Relaxed structures: I41/amd Sn(101) on P63/mcm Ti5Si3(10-10)

4 cells of Sn(101) on 2 of Ti5Si3(10-10), with [13-1] along [1-213]; the film is strained by +2.0% and −4.1% in the plane and +1.4% along its normal. The learned potential PET-MAD placed the film on the substrate, for up to three pairs of terminations. DFT then relaxed up to 6 Å on each side of the interface, with the rest of the substrate held and the rest of the film rigid, and the same atoms of each slab alone.

The interface (Si24Sn40Ti40), relaxed in r2SCAN+rVV10:
104
Lattice="5.1035 7.44 0 -5.1035 7.44 0 0 0 38.4" pbc="T T F"
Si 1.265 2.915 6.657
Si -1.266 4.53 6.657
Si 1.265 10.356 6.657
Si -1.266 11.97 6.657
Ti -1.284 1.917 6.76
Ti 1.281 5.529 6.759
Ti -1.284 9.357 6.76
Ti 1.281 12.969 6.759
Ti -1.275 6.496 8.24
Ti 3.829 6.496 8.24
Ti -3.829 8.384 8.239
Ti 1.275 8.384 8.239
Ti -2.551 3.721 8.801
Ti 0 3.72 8.808
Ti 2.552 3.721 8.801
Ti 0 11.16 8.808
Si -3.827 5.991 9.189
Si 1.276 5.991 9.189
Si -1.277 8.889 9.19
Si 3.826 8.889 9.19
Si 1.278 2.254 10.565
Si -1.275 5.185 10.567
Si 1.278 9.694 10.565
Si -1.275 12.625 10.567
Ti 0 0 10.958
Ti -2.551 7.44 10.957
Ti 0 7.44 10.958
Ti 2.552 7.44 10.957
Ti -1.276 2.79 11.474
Ti 1.276 4.65 11.474
Ti -1.276 10.23 11.474
Ti 1.276 12.09 11.474
Ti 1.274 1.863 13.104
Ti -1.278 5.569 13.1
Si -3.827 6.638 13.097
Si 1.28 6.643 13.087
Si -1.281 8.239 13.09
Si 3.829 8.245 13.093
Ti 1.275 9.313 13.103
Ti -1.273 13.018 13.101
Ti 1.273 4.619 14.625
Ti -1.274 10.257 14.635
Ti -1.278 2.807 14.665
Ti 1.277 12.075 14.671
Ti 0.002 7.445 15.237
Ti 2.557 7.454 15.241
Ti -0.003 0.008 15.255
Ti -2.554 7.436 15.256
Si 1.295 2.298 15.63
Si -1.255 5.154 15.622
Si 1.256 9.733 15.634
Si -1.298 12.579 15.626
Si 1.29 5.923 16.868
Si -1.263 8.96 16.896
Si -3.838 5.956 16.966
Si 3.818 8.932 17.003
Ti 0.001 3.74 17.488
Ti -2.543 3.751 17.451
Ti 0 11.16 17.524
Ti -2.56 11.144 17.569
Ti 3.825 6.449 17.799
Ti -1.27 6.526 17.822
Ti 1.289 8.346 17.824
Ti -3.855 8.4 17.816
Sn 1.289 6.05 19.523
Sn -1.275 8.813 19.585
Sn -3.809 6.286 19.713
Sn 3.74 8.272 19.868
Sn 1.442 10.171 19.948
Sn -1.329 4.645 20.017
Sn 0.999 2.675 20.091
Sn -1.198 12.046 20.073
Sn 0.271 5.428 22.43
Sn -2.453 9.065 22.439
Sn 3.912 7.432 22.704
Sn 1.443 10.874 22.701
Sn 3.083 4.534 22.951
Sn -3.575 6.419 23.117
Sn 0.247 8.235 23.449
Sn -0.938 2.857 23.502
Sn 1.222 2.053 25.342
Sn -1.33 5.773 25.342
Sn 2.498 7.633 25.342
Sn -0.054 11.353 25.342
Sn 1.445 4.936 26.158
Sn -1.106 8.656 26.158
Sn 2.721 10.516 26.158
Sn 0.169 14.236 26.158
Sn -0.18 2.56 28.131
Sn -2.732 6.28 28.131
Sn 1.096 8.14 28.131
Sn -1.456 11.86 28.131
Sn 0.034 5.456 29.069
Sn 3.862 7.316 29.069
Sn -2.518 9.176 29.069
Sn 1.31 11.036 29.069
Sn -1.427 2.971 30.924
Sn 2.4 4.831 30.924
Sn -3.979 6.691 30.924
Sn -0.151 8.551 30.924
Sn 1.3 2.144 31.816
Sn -1.252 5.864 31.816
Sn 2.576 7.725 31.816
Sn 0.024 11.445 31.816

The strained slab of I41/amd Sn(101) alone (Sn40), relaxed in r2SCAN+rVV10:
40
Lattice="5.1035 7.44 0 -5.1035 7.44 0 0 0 25.6" pbc="T T F"
Sn 0.58 5.191 6.733
Sn -1.972 8.911 6.734
Sn 3.717 7.51 6.776
Sn 1.165 11.229 6.774
Sn 0.967 8.324 7.505
Sn -1.585 12.044 7.505
Sn 0.356 2.326 7.621
Sn -2.196 6.044 7.62
Sn 0.135 5.484 9.698
Sn 3.954 7.32 9.71
Sn -2.417 9.204 9.7
Sn 1.401 11.039 9.708
Sn -0.984 2.824 10.432
Sn -3.535 6.543 10.431
Sn 2.852 4.637 10.5
Sn 0.301 8.356 10.5
Sn 1.207 2.188 12.457
Sn -1.344 5.908 12.457
Sn 2.483 7.768 12.457
Sn -0.068 11.488 12.457
Sn 1.431 5.072 13.273
Sn -1.121 8.792 13.273
Sn 2.707 10.652 13.273
Sn 0.155 14.372 13.273
Sn -0.195 2.696 15.246
Sn -2.746 6.416 15.246
Sn 1.081 8.275 15.246
Sn -1.47 11.995 15.246
Sn 0.02 5.592 16.184
Sn 3.847 7.452 16.184
Sn -2.532 9.312 16.184
Sn 1.296 11.172 16.184
Sn -1.442 3.107 18.039
Sn 2.386 4.967 18.039
Sn -3.993 6.827 18.039
Sn -0.166 8.687 18.039
Sn 1.286 2.28 18.93
Sn -1.266 6 18.93
Sn 2.562 7.86 18.93
Sn 0.01 11.58 18.93

The interface (Si24Sn40Ti40), relaxed in r2SCAN+rVV10:
104
Lattice="5.1035 7.44 0 -5.1035 7.44 0 0 0 38.4" pbc="T T F"
Ti -1.278 6.434 6.665
Ti 3.826 6.434 6.665
Ti -3.827 8.451 6.665
Ti 1.276 8.451 6.665
Ti 0.002 3.72 7.093
Ti 2.549 3.721 7.091
Ti 0.002 11.16 7.093
Ti 2.549 11.162 7.091
Si -3.828 5.988 7.314
Si 1.275 5.988 7.314
Si -1.275 8.893 7.31
Si 3.829 8.893 7.31
Si 1.278 2.285 8.856
Si -1.275 5.155 8.855
Si 1.278 9.725 8.856
Si -1.275 12.595 8.855
Ti 0 0.001 9.153
Ti -2.551 7.44 9.152
Ti 0 7.441 9.153
Ti 2.552 7.44 9.152
Ti -1.276 2.781 9.737
Ti 1.276 4.658 9.737
Ti -1.275 10.221 9.737
Ti 1.276 12.098 9.737
Ti 1.276 1.86 11.323
Ti -1.276 5.58 11.323
Ti 3.828 5.58 11.323
Si -3.828 6.638 11.323
Si 1.276 6.638 11.323
Si -1.276 8.242 11.323
Si 3.828 8.242 11.323
Ti 1.276 9.3 11.323
Ti -1.27 2.808 12.905
Ti 1.302 4.658 12.932
Ti -1.271 10.236 12.92
Ti 1.292 12.07 12.909
Ti -5.094 7.442 13.451
Ti 0.013 7.438 13.469
Ti 2.558 7.427 13.482
Ti -2.536 7.451 13.485
Si 1.257 2.282 13.83
Si -1.235 5.189 13.845
Si -1.237 12.609 13.827
Si 1.275 9.683 13.852
Si -3.843 5.982 15.215
Si -1.201 8.912 15.237
Si 3.864 8.909 15.21
Si 1.241 5.982 15.277
Ti -2.533 3.738 15.528
Ti -2.534 11.16 15.58
Ti 0.031 11.175 15.644
Ti 0.014 3.717 15.703
Ti 3.824 6.522 16.087
Ti -3.795 8.371 16.062
Ti -1.313 6.534 16.151
Ti 1.346 8.351 16.217
Ti -1.027 1.901 17.685
Si 1.501 2.839 17.735
Si -1.517 4.532 17.712
Ti -0.968 9.522 17.707
Si 1.629 10.348 17.722
Si -1.472 12.01 17.721
Ti 1.052 12.911 17.707
Ti 1.075 5.427 17.799
Sn -2.824 7.779 18.72
Sn 3.191 6.994 18.912
Sn 0.256 7.788 19.525
Sn 0.249 11.064 19.948
Sn -0.91 5.19 20.186
Sn 1.68 3.722 20.322
Sn 3.012 9.868 20.44
Sn 0.477 14.011 20.693
Sn 0.161 2.035 22.344
Sn 1.244 7.61 22.457
Sn -1.248 11.281 22.523
Sn -2.536 5.771 22.626
Sn 3.945 6.751 23.363
Sn 1.53 10.448 23.401
Sn 0.224 4.909 23.475
Sn -2.311 8.643 23.461
Sn -1.338 2.414 25.343
Sn 2.489 4.274 25.343
Sn -3.89 6.134 25.343
Sn -0.062 7.994 25.343
Sn -1.115 5.298 26.159
Sn 2.713 7.158 26.159
Sn -3.667 9.018 26.159
Sn 0.161 10.878 26.159
Sn 1.087 4.781 28.132
Sn -1.465 8.501 28.132
Sn 2.363 10.361 28.132
Sn -0.189 14.081 28.132
Sn 0.026 2.098 29.07
Sn -2.526 5.818 29.07
Sn 1.302 7.678 29.07
Sn -1.25 11.398 29.07
Sn -0.16 5.192 30.925
Sn 3.668 7.052 30.925
Sn -2.712 8.912 30.925
Sn 1.116 10.772 30.925
Sn -1.26 2.506 31.816
Sn 2.567 4.366 31.816
Sn -3.812 6.226 31.816
Sn 0.016 8.086 31.816

The interface (Si24Sn40Ti40), relaxed in r2SCAN+rVV10:
104
Lattice="5.1035 7.44 0 -5.1035 7.44 0 0 0 40.32" pbc="T T F"
Si 1.276 2.251 7.451
Si -1.277 5.204 7.45
Si 1.276 9.691 7.451
Si -1.277 12.644 7.45
Ti 0.001 0.006 7.819
Ti -2.553 7.449 7.822
Ti 0 7.446 7.819
Ti 2.55 7.449 7.822
Ti -1.27 2.777 8.309
Ti 1.278 4.681 8.293
Ti -1.27 10.217 8.309
Ti 1.278 12.121 8.293
Ti 1.277 1.898 9.989
Ti -1.278 5.544 9.989
Si -3.829 6.625 9.952
Si 1.274 6.625 9.952
Si -1.274 8.258 9.954
Si 3.83 8.258 9.954
Ti 1.277 9.338 9.989
Ti -1.278 12.984 9.989
Ti -1.277 2.793 11.568
Ti 1.274 4.647 11.566
Ti -1.277 10.233 11.568
Ti 1.274 12.087 11.566
Ti 0.001 0 12.096
Ti -2.552 7.441 12.095
Ti 0.001 7.44 12.096
Ti 2.552 7.441 12.095
Si 1.276 2.261 12.477
Si -1.276 5.179 12.477
Si 1.276 9.701 12.477
Si -1.276 12.619 12.477
Si -3.828 5.981 13.867
Si 1.276 5.981 13.867
Si -1.276 8.899 13.867
Si 3.828 8.899 13.867
Ti -2.542 11.165 14.25
Ti -0.001 11.161 14.248
Ti 2.543 11.156 14.244
Ti 0.002 3.719 14.28
Ti -1.271 6.52 14.789
Ti 3.82 6.499 14.8
Ti -3.832 8.361 14.778
Ti 1.282 8.379 14.787
Ti -1.269 1.88 16.348
Si 1.344 2.884 16.391
Si -1.349 4.544 16.384
Ti -3.824 5.591 16.374
Ti 1.272 5.557 16.373
Ti -1.275 9.277 16.376
Si 1.254 10.393 16.428
Si -1.239 11.916 16.436
Ti 3.825 6.528 17.884
Ti 1.277 8.324 17.857
Ti -1.272 6.433 18.046
Ti -3.824 8.358 17.986
Ti -0.006 3.746 18.392
Ti -2.541 3.712 18.617
Ti -2.544 11.142 18.602
Ti 0.013 11.12 18.717
Si -1.199 8.824 18.838
Si 3.838 8.888 18.828
Si -3.906 5.979 18.851
Si 1.295 6.014 18.876
Sn 0.819 2.325 20.607
Sn 3.746 5.781 20.591
Sn 1.472 8.937 20.584
Sn -0.538 5.115 20.846
Sn -2.52 7.324 20.765
Sn -1.477 10.312 21.31
Sn 1.44 11.844 21.398
Sn 3.974 8.362 22.18
Sn 2.331 5.154 23.332
Sn -0.016 9.092 23.57
Sn -1.491 3.705 23.687
Sn -3.978 7.207 23.741
Sn -0.084 11.992 24.519
Sn 1.196 2.681 24.597
Sn -1.255 6.547 24.592
Sn 2.447 7.883 24.659
Sn 0.94 5.759 26.483
Sn 4.768 7.619 26.483
Sn -1.611 9.479 26.483
Sn 2.216 11.339 26.483
Sn -0.112 3.062 27.298
Sn -2.664 6.782 27.298
Sn 1.164 8.643 27.298
Sn -1.388 12.363 27.298
Sn -0.462 6.266 29.272
Sn 3.366 8.126 29.272
Sn -3.013 9.986 29.272
Sn 0.814 11.846 29.272
Sn -1.523 3.583 30.21
Sn 2.304 5.442 30.21
Sn -4.075 7.303 30.21
Sn -0.247 9.162 30.21
Sn 0.843 2.957 32.065
Sn -1.709 6.677 32.065
Sn 2.119 8.537 32.065
Sn -0.433 12.257 32.065
Sn 1.019 5.851 32.956
Sn 4.846 7.71 32.956
Sn -1.533 9.57 32.956
Sn 2.294 11.43 32.956
